Relaxed surfaces of Li2YGe2 (I4/mmm)

Miller indices refer to the conventional cell with roughly a = 4.1 Å, c = 11.2 Å. A slab's termination, or an adsorbate's site, needn't be the most stable one. Unless it was free, the lattice is the bulk crystal's, which may come from another functional.

A (112) slab with N added as an adsorbate (6 Ge, 6 Li, 1 N and 3 Y atoms), relaxed in RPBE with the first 9 atoms held:
16
Lattice="5.7671 0 0 0 6.5069 0 0 0 21.5704" pbc="T T F"
Ge 0 4.209 6.317
Li 1.398 2.078 6.858
Li 4.37 2.078 6.858
Y 2.884 5.195 7.179
Ge 0 6.408 7.372
Ge 2.884 2.812 8.925
Li 1.426 0.698 9.535
Li 4.341 0.698 9.535
Y 0 3.951 9.535
Ge 3.049 5.103 10.033
Ge 5.541 1.238 11.622
Y 2.331 2.819 11.834
N 0.63 4.263 11.861
Li 4.698 5.466 12.076
Li 1.556 5.894 12.06
Ge 5.177 3.209 12.938

A (112) slab with N added as an adsorbate (6 Ge, 6 Li, 1 N and 3 Y atoms), relaxed in RPBE with the first 9 atoms held:
16
Lattice="5.7671 0 0 0 6.5069 0 0 0 21.5704" pbc="T T F"
Ge 0 4.209 6.317
Li 1.398 2.078 6.858
Li 4.37 2.078 6.858
Y 2.884 5.195 7.179
Ge 0 6.408 7.372
Ge 2.884 2.812 8.925
Li 1.426 0.698 9.535
Li 4.341 0.698 9.535
Y 0 3.951 9.535
Ge 2.779 5.046 10.271
Ge 0.338 1.905 11.685
Y 3.23 2.475 11.954
Li 4.374 5.913 12.232
Ge 1.067 4.575 12.267
N 4.746 1.25 12.869
Li 0.492 0.329 13.684

A (112) slab with N added as an adsorbate (6 Ge, 6 Li, 1 N and 3 Y atoms), relaxed in RPBE with the first 9 atoms held:
16
Lattice="5.7671 0 0 0 6.5069 0 0 0 21.5704" pbc="T T F"
Ge 0 4.209 6.317
Li 1.398 2.078 6.858
Li 4.37 2.078 6.858
Y 2.884 5.195 7.179
Ge 0 6.408 7.372
Ge 2.884 2.812 8.925
Li 1.426 0.698 9.535
Li 4.341 0.698 9.535
Y 0 3.951 9.535
Ge 2.953 5.037 10.062
Ge 5.589 1.46 11.726
N 3.715 0.854 11.951
Y 2.956 2.828 12.074
Li 1.973 6.288 12.168
Li 4.538 5.69 12.278
Ge 0.095 3.653 12.788

A (112) slab (6 Ge, 6 Li and 3 Y atoms), relaxed in RPBE with the first 9 atoms held:
15
Lattice="5.7671 0 0 0 6.5069 0 0 0 21.5704" pbc="T T F"
Ge 0 4.209 6.317
Li 1.398 2.078 6.858
Li 4.37 2.078 6.858
Y 2.884 5.195 7.179
Ge 0 6.408 7.372
Ge 2.884 2.812 8.925
Li 1.426 0.698 9.535
Li 4.341 0.698 9.535
Y 0 3.951 9.535
Ge 2.887 5.095 10.142
Ge 5.752 1.5 11.699
Y 2.87 2.713 11.892
Li 1.388 5.829 12.199
Li 4.355 5.833 12.214
Ge 5.743 3.702 12.749
